Relaxed surfaces of Ba2SrTi2O7 (I4/mmm)

Miller indices refer to the conventional cell with roughly a = 4.0 Å, c = 21.2 Å. A slab's termination, or an adsorbate's site, needn't be the most stable one. Unless it was free, the lattice is the bulk crystal's, which may come from another functional.

A (001) slab (2 Ba, 7 O, 1 Sr and 2 Ti atoms), relaxed in r2SCAN:
12
Lattice="3.9645 0 0 0 3.9645 0 0 0 23.6399" pbc="T T F"
O 0 0 7.923
Ba 1.982 1.982 7.96
Ti 0 0 9.85
O 1.982 0 9.885
O 0 1.982 9.885
O 0 0 11.82
Sr 1.982 1.982 11.82
Ti 0 0 13.79
O 1.982 0 13.755
O 0 1.982 13.755
O 0 0 15.717
Ba 1.982 1.982 15.68

A (314) slab (18 Ba, 63 O, 9 Sr and 18 Ti atoms), relaxed in r2SCAN:
108
Lattice="10.9535 0 0 1.4349 12.4546 0 0 0 26.4622" pbc="T T F"
O 9.034 12.025 6.968
O 12.003 11.631 7.903
Ti 10.12 11.258 8.044
Ba 4.496 8.221 8.065
O 2.377 6.539 8.186
Ba 6.731 1.74 8.29
O 4.397 2.131 8.509
O 8.939 3.323 8.62
Sr 10.889 4.943 8.643
O 9.554 9.563 8.563
O 4.254 10.776 8.701
O 7.173 8.086 8.789
Ti 2.436 10.883 8.916
Ba 3.804 4.367 9.09
Ti 8.977 7.824 9.28
O 1.362 2.986 9.446
O 2.08 9.189 9.354
O 10.932 7.346 9.457
O 8.745 5.93 9.64
O 9.685 12.126 9.615
Sr 10.219 1.408 9.805
Ti 1.868 7.182 9.776
Ba 7.266 10.579 9.768
O 6.464 4.253 9.907
Ti 8.291 4.08 10.132
Ba 3.133 0.931 10.161
O 3.874 7.284 10.361
O 2.235 11.759 10.474
O 1.587 5.487 10.624
O 10.254 3.96 10.926
O 5.795 0.487 10.995
O 8.053 2.193 10.965
O 8.791 8.393 10.97
Sr 10.919 10.028 11.026
Ba 6.461 6.775 11.055
Ti 1.216 3.564 11.181
Ti 7.61 0.438 11.577
O 3.104 3.396 11.662
Ba 3.731 9.627 11.711
O 0.774 1.801 11.885
O 1.505 8.009 11.896
O 9.548 0.105 12.007
Sr 10.245 6.311 12.02
O 8.744 10.921 12.075
O 7.964 4.803 12.189
Ba 5.76 3.082 12.262
O 6.423 9.377 12.256
Ti 1.93 12.428 12.591
Ti 8.29 9.213 12.844
Ba 3.044 5.929 12.862
O 3.821 12.156 12.87
O 1.562 10.528 13.036
Sr 9.519 2.689 13.231
O 0.844 4.384 13.154
O 10.236 8.917 13.231
O 7.24 0.995 13.308
O 7.957 7.305 13.426
O 5.698 5.677 13.592
Ti 1.228 8.621 13.618
Ba 6.475 11.904 13.6
Ti 7.588 5.405 13.871
Ba 2.324 2.297 14.2
O 3.096 8.456 14.206
O 0.12 0.576 14.274
O 11.728 6.912 14.387
Sr 10.227 11.523 14.442
O 9.489 5.274 14.456
O 7.31 3.578 14.577
O 8.013 9.825 14.567
O 4.979 1.983 14.801
Ba 5.788 8.207 14.751
Ti 11.427 4.941 14.885
Ti 6.868 1.814 15.281
Sr 9.554 7.805 15.436
Ba 3.058 11.059 15.407
O 8.783 1.418 15.537
O 10.984 3.185 15.497
O 2.288 4.892 15.467
O 11.681 9.44 15.493
O 7.932 12.346 15.839
O 7.283 6.074 15.988
O 5.645 10.549 16.101
Ti 10.746 1.298 16.33
Ba 4.95 4.448 16.301
O 1.62 1.126 16.555
Sr 8.818 3.971 16.657
Ba 2.253 7.254 16.694
Ti 7.65 10.651 16.686
O 10.787 5.707 16.847
O 11.727 11.903 16.822
O 6.722 2.392 17.016
O 9.54 10.487 17.005
O 7.439 8.644 17.108
Ti 11.495 10.009 17.183
Ba 4.28 1.012 17.372
Ti 7.082 6.951 17.546
O 2.346 9.747 17.673
Sr 8.148 0.435 17.819
O 10.099 2.056 17.842
O 5.264 7.057 17.761
O 10.918 8.27 17.899
O 3.687 3.248 17.953
Ba 1.352 3.638 18.172
O 7.141 11.294 18.276
Ti 10.352 6.575 18.419
Ba 5.022 9.612 18.397
O 8.469 6.203 18.559
O 11.438 5.808 19.494

A (110) slab (8 Ba, 28 O, 4 Sr and 8 Ti atoms), relaxed in r2SCAN:
48
Lattice="5.6067 0 0 -2.8033 10.5887 0 0 0 27.0134" pbc="T T F"
O 1.116 1.887 8.237
O -1.688 8.701 8.237
O 3.086 0 9.069
O 2.888 3.776 9.239
Ba -0.057 3.926 9.174
Ba 2.747 6.663 9.174
O 0.084 6.812 9.239
Ti 2.527 1.889 9.295
Ti -0.276 8.7 9.295
Sr 5.547 0 9.409
O 4.406 1.935 10.592
O 1.602 8.654 10.592
O 1.583 1.796 10.855
O -1.22 8.793 10.855
O 0.088 3.95 11.977
O 2.891 6.639 11.977
Ti -0.077 1.986 12.066
Ba 2.811 3.871 12.071
Ba 0.007 6.718 12.071
Ti 2.726 8.603 12.066
O 0.029 0 12.185
Sr 2.797 0 12.228
O 4.209 2.005 13.408
O 1.406 8.584 13.408
O 1.406 2.005 13.606
O -1.398 8.584 13.606
O 2.832 0 14.828
Sr 5.601 0 14.785
Ti 2.726 1.986 14.948
Ba 0.007 3.871 14.942
Ba 2.811 6.718 14.942
Ti -0.077 8.603 14.948
O 2.891 3.95 15.036
O 0.088 6.639 15.036
O 4.386 1.796 16.158
O 1.583 8.793 16.158
O 1.602 1.935 16.422
O -1.201 8.654 16.422
Sr 2.744 0 17.605
Ti -0.276 1.889 17.718
Ti 2.527 8.7 17.718
O 0.084 3.776 17.775
Ba 2.747 3.926 17.84
Ba -0.057 6.663 17.84
O 2.888 6.812 17.775
O 0.282 0 17.945
O 3.919 1.887 18.777
O 1.116 8.701 18.777

A (112) slab (8 Ba, 28 O, 4 Sr and 8 Ti atoms), relaxed in r2SCAN:
48
Lattice="5.6067 0 0 0 10.9535 0 0 0 27.6244" pbc="T T F"
O 1.021 8.233 8.221
Ba 5.526 6.049 8.522
O 2.959 6.289 8.584
O 1.088 0.818 9.24
Ti 2.49 7.954 9.187
O 3.122 9.797 9.457
Sr 5.519 9.654 9.918
Ti 2.501 0.513 10.252
O 4.401 7.494 10.525
O 2.916 2.304 10.719
O 1.576 7.542 10.732
Ba 5.547 2.409 10.818
O 0.095 5.116 11.118
Ba 2.817 5.173 11.209
O 4.35 0.114 11.653
O 1.541 10.927 11.725
Ti 5.552 6.969 11.864
O 0.055 8.808 12.618
Sr 2.824 8.827 12.561
O 4.242 6.504 13.139
Ti 5.543 10.745 13.05
O 1.444 6.463 13.258
Ba 2.823 1.585 13.484
O 0.102 1.708 13.463
Ba 0.02 4.346 14.14
O 2.905 4.224 14.162
O 4.247 10.422 14.366
O 1.438 10.381 14.486
Ti 2.74 6.14 14.574
O 2.858 8.077 15.006
Sr 0.021 8.057 15.063
Ti 2.749 9.916 15.761
O 4.344 5.958 15.9
O 1.547 5.818 15.971
Ba 0.014 0.758 16.415
O 2.898 0.815 16.507
Ba 2.744 3.522 16.806
O 0.112 3.627 16.906
O 4.38 9.343 16.892
O 1.597 9.391 17.1
Ti 5.304 5.418 17.372
Sr 2.716 7.23 17.706
O 0.318 7.088 18.168
O 3.892 5.113 18.384
Ti 5.294 8.93 18.438
O 0.156 10.596 19.04
Ba 2.723 10.836 19.102
O 3.824 8.651 19.404

A (310) slab (18 Ba, 63 O, 9 Sr and 18 Ti atoms), relaxed in r2SCAN:
108
Lattice="12.3051 0 0 5.9185 10.7883 0 0 0 27.0833" pbc="T T F"
O 7.935 3.552 7.998
O 16.87 9.157 8.08
O 9.88 10.722 8.076
O 7.195 8.726 8.247
Ba 6.965 1.368 8.453
Ba 13.851 5.265 8.601
Ti 5.385 7.707 8.621
O 3.793 6.635 8.695
Ti 8.842 9.361 8.672
Sr 10.256 3.167 8.833
O 12.96 2.536 9.102
O 6.535 5.999 9.141
O 9.547 0.774 9.18
O 9.876 7.962 9.248
Ti 7.371 4.414 9.478
O 12.523 7.186 9.637
Ba 14.866 8.85 9.634
Ba 3.295 1.871 9.666
O 9.229 5.301 9.735
O 5.804 3.246 9.773
Sr 18.076 10.702 9.784
Ti 10.757 6.386 9.955
O 11.755 4.71 10.198
O 8.408 10.119 10.298
O 5.342 8.174 10.426
O 8.427 2.787 10.573
Ti 9.235 1.137 10.948
Ti 12.733 3.044 10.857
O 14.43 4.171 10.886
Ba 4.546 5.516 10.942
O 7.55 0.144 10.999
O 11.029 2.153 11.09
Sr 7.774 7.459 11.067
Ba 11.183 9.498 11.072
O 1.363 1.535 11.59
O 16.207 10.299 11.627
O 7.135 4.966 11.697
O 10.51 6.831 11.667
O 4.023 0.896 12.102
O 15.475 7.689 12.218
Ba 6.408 2.358 12.255
Sr 9.736 4.254 12.319
Ba 13.12 6.253 12.284
Ti 4.802 8.725 12.343
O 6.529 9.748 12.305
Ti 8.222 10.697 12.315
O 9.164 9.061 12.835
O 12.412 3.738 12.929
O 5.851 7.093 12.917
O 8.991 1.652 13.021
Ti 6.782 5.471 13.422
Sr 11.666 1.079 13.542
Ba 2.696 3.045 13.481
O 8.473 6.473 13.542
O 11.845 8.488 13.48
O 5.102 4.458 13.603
Ba 14.251 9.901 13.602
Ti 10.164 7.475 13.661
O 2.037 0.506 14.062
O 7.782 3.885 14.248
O 11.095 5.853 14.166
O 16.839 9.208 14.154
Ti 12.145 4.221 14.741
Ti 8.724 2.249 14.768
O 10.417 3.198 14.778
Ba 3.826 6.693 14.799
Sr 7.21 8.692 14.765
Ba 10.538 10.588 14.828
O 13.776 5.257 14.865
O 7.005 1.261 14.981
O 6.436 6.115 15.416
O 9.811 7.98 15.386
O 9.664 0.623 15.494
O 13.044 2.647 15.456
O 12.304 0.004 15.994
Ba 5.764 3.448 16.011
Sr 9.172 5.487 16.016
Ti 1.792 1.021 16.135
O 3.478 2.014 16.084
Ba 12.4 7.43 16.141
O 14.822 8.774 16.198
Ti 16.518 9.901 16.227
O 8.519 10.159 16.51
O 11.605 4.771 16.657
O 8.538 2.827 16.785
O 5.191 8.236 16.885
Ti 6.19 6.56 17.128
Sr 11.175 2.244 17.3
O 7.717 7.645 17.348
O 11.143 9.7 17.311
Ba 7.733 0.287 17.417
Ba 14.385 4.095 17.449
O 4.423 5.76 17.446
Ti 9.575 8.531 17.605
O 7.07 4.984 17.835
O 1.48 1.384 17.904
O 10.412 6.947 17.942
O 16.291 10.41 17.981
Sr 6.69 9.779 18.25
Ti 8.104 3.585 18.412
O 13.153 6.311 18.389
Ti 11.561 5.239 18.462
Ba 15.401 7.681 18.482
Ba 4.063 0.789 18.63
O 9.752 4.22 18.837
O 7.066 2.223 19.008
O 12.382 3.789 19.003
O 9.012 9.394 19.085

A (211) slab (24 Ba, 84 O, 12 Sr and 24 Ti atoms), relaxed in r2SCAN:
144
Lattice="10.9535 0 0 -4.3048 17.1994 0 0 0 26.4009" pbc="T T F"
O 1.908 6.511 8.009
O 7.958 3.832 8.233
Ba 5.254 7.69 8.227
O 6.031 12.556 8.209
O -3.519 14.972 8.189
O -0.076 15.272 8.193
Sr 0.112 0.205 8.273
Ba 2.931 16.223 8.339
O -1.368 5.963 8.439
O 1.373 2.295 8.785
Ti 0.307 6.644 8.81
O -0.671 11.066 8.783
Ti -1.775 15.254 8.827
O 8.798 1.124 8.909
O 5.771 5.337 8.972
Ti 7.763 5.39 8.979
O 6.516 9.787 8.974
O 3.716 13.895 8.976
Ti 5.649 14.058 8.992
Ba 2.984 4.455 9.179
Ba 0.892 13.002 9.252
O 0.107 8.255 9.626
Sr -2.91 11.851 9.615
O -2.082 16.875 9.602
O 5.269 15.974 9.676
Sr -0.777 3.444 9.777
O 7.372 7.329 9.765
Ba 4.421 11.144 9.84
Ba 6.514 2.552 9.879
Ti -0.214 10.106 10.187
O -1.567 14.144 10.237
O 3.813 2.001 10.307
O 0.701 5.599 10.274
O 1.654 10.563 10.295
Ti 1.997 1.587 10.363
Ti 7.038 8.998 10.499
Ti 9.082 0.474 10.616
O -0.016 0.908 10.677
O 8.067 4.825 10.706
O 4.896 8.453 10.711
O -2.14 9.58 10.693
O 6.006 13.491 10.709
O 2.782 17.064 10.709
Ba 2.314 7.969 11.107
Ba 0.149 16.555 11.176
O 1.52 3.143 11.345
O -0.612 11.748 11.357
O 8.655 2.174 11.515
Sr -1.467 7.033 11.515
O 6.523 10.814 11.543
Sr -3.612 15.61 11.602
Ba 5.774 6.015 11.673
Ba 3.668 14.59 11.726
O 3.054 5.379 11.849
O 0.906 14.013 11.815
O 2.289 0.614 12.222
Ti 1.219 4.872 12.214
Ti -0.941 13.412 12.183
O -0.719 4.371 12.308
O 0.115 9.19 12.252
O -2.85 12.957 12.384
O 7.244 8.128 12.498
O 4.271 12.077 12.536
Ti 6.225 12.423 12.502
O 5.041 16.715 12.483
O 6.416 3.463 12.577
Ti 8.339 3.869 12.552
Ba 1.599 11.379 12.872
O -1.371 15.211 12.95
Ba 3.75 2.825 12.988
O 0.781 6.616 12.977
Sr -0.007 1.846 13.239
Sr -2.145 10.409 13.162
O 8.02 5.639 13.424
Ba 5.051 9.43 13.413
Ba 7.202 0.876 13.529
O 5.867 14.243 13.451
Ti 0.462 8.386 13.849
O 2.386 8.792 13.824
O 4.53 0.178 13.865
O 1.557 4.127 13.903
O -0.545 12.739 13.918
Ti -1.728 17.031 13.899
O -3.607 16.498 14.016
O 8.686 3.065 14.149
O -1.433 7.884 14.093
Ti 7.582 7.383 14.187
O 6.512 11.641 14.179
Ti 5.437 16.042 14.218
O 5.747 6.876 14.552
O 3.59 15.441 14.586
Ba 3.027 6.24 14.728
Ba 0.829 14.864 14.675
Sr -2.845 13.845 14.799
O 2.278 1.441 14.858
Sr -0.685 5.222 14.886
O 0.146 10.081 14.886
O 9.413 0.508 15.044
O 7.281 9.112 15.056
Ba 4.347 12.9 15.225
Ba 6.487 4.286 15.293
O -0.012 2.675 15.708
O 3.905 3.802 15.689
O 0.734 7.43 15.695
O -2.136 11.347 15.723
O 1.714 12.39 15.692
O -1.509 15.964 15.692
Ti -0.281 11.781 15.785
Ti 1.763 3.257 15.902
Ti 6.804 10.668 16.038
O 7.147 1.692 16.105
O 8.1 6.656 16.127
O 4.988 10.254 16.094
Ti 9.015 2.149 16.214
O 6.063 15.31 16.164
Ba 2.287 9.703 16.521
Ba 4.38 1.111 16.561
O 1.429 4.926 16.636
Sr -1.375 8.811 16.624
O -0.772 13.481 16.725
Sr 0.758 0.404 16.786
O 8.694 4 16.775
O 6.579 12.579 16.799
Ba 3.604 16.452 17.149
Ba 5.817 7.8 17.221
O 2.285 2.468 17.427
Ti 1.039 6.865 17.421
O 3.03 6.918 17.429
Ti -1.152 15.396 17.409
O 0.78 15.559 17.425
O 0.004 11.131 17.492
O 9.472 1.19 17.618
Ti 8.494 5.612 17.591
O 7.428 9.96 17.615
Ti 6.271 14.2 17.574
O -0.784 6.292 17.962
Sr -2.265 12.05 18.127
Ba 1.565 13.232 18.062
Ba 3.547 4.565 18.174
O 0.843 8.423 18.168
O 4.572 14.182 18.208
O -2.938 14.482 18.212
O -1.534 16.898 18.192
O 6.893 5.744 18.392

A (101) slab (12 Ba, 42 O, 6 Sr and 12 Ti atoms), relaxed in r2SCAN:
72
Lattice="7.9291 0 0 -1.9823 10.7727 0 0 0 27.4905" pbc="T T F"
Sr 7.902 0.077 8.211
O 1.81 2.062 8.233
O 6.093 2.063 8.235
Ba 3.956 3.78 8.592
Ba -0.014 3.896 8.707
O 3.942 6.539 9.238
O -0.02 6.584 9.236
O 5.886 8.587 9.225
O 1.966 8.514 9.549
Ti 3.973 8.341 9.613
Ti 0.071 8.377 9.626
O -0.094 10.429 9.68
O 3.997 10.442 9.7
Ti 2.012 1.549 9.972
Ti 5.892 1.541 9.977
O -0.016 1.57 10.219
O 3.946 1.626 10.155
O 1.99 3.583 10.496
O 5.908 3.597 10.498
Ba 1.995 6.215 11.13
Ba 5.953 6.227 11.1
O -0.064 8.231 11.416
O 4.039 8.211 11.411
Sr 1.995 10.061 11.726
Sr 5.948 10.063 11.816
O 1.994 1.137 12.135
O 5.917 1.144 12.137
Ba -0.007 3.062 12.433
Ba 3.957 3.094 12.442
O 0.003 5.843 13.037
O 3.966 5.843 13.043
O 1.987 7.801 13.391
O 5.95 7.792 13.411
Ti -0.006 7.737 13.523
Ti 3.985 7.734 13.522
O 0 9.678 13.745
O 3.965 9.678 13.745
Ti 1.988 0.847 13.967
Ti 5.927 0.85 13.968
O -0.004 0.783 14.1
O 3.962 0.792 14.08
O 5.945 2.741 14.447
O 1.979 2.741 14.453
Ba 5.955 5.49 15.049
Ba 1.989 5.522 15.058
O -0.012 7.447 15.356
O 3.994 7.44 15.354
Sr 1.981 9.294 15.675
Sr 5.934 9.296 15.765
O 2.047 0.354 16.074
O 5.872 0.373 16.079
Ba -0.013 2.369 16.361
Ba 3.958 2.357 16.391
O -0.008 5.001 16.995
O 4.004 4.987 16.993
O 1.998 7.015 17.272
O 5.965 6.958 17.336
Ti -0.03 7.035 17.518
Ti 4.019 7.043 17.513
O 0.094 8.928 17.81
O 3.932 8.915 17.791
O 0.016 0.07 17.942
Ti 1.911 0.207 17.865
Ti 5.939 0.243 17.877
O 2.002 2 18.254
O 5.97 2.045 18.252
O 2.043 10.77 18.266
Ba 1.996 4.689 18.784
Ba 5.955 4.804 18.899
O 0.172 6.522 19.257
O 3.818 6.521 19.255
Sr 2.009 8.508 19.279
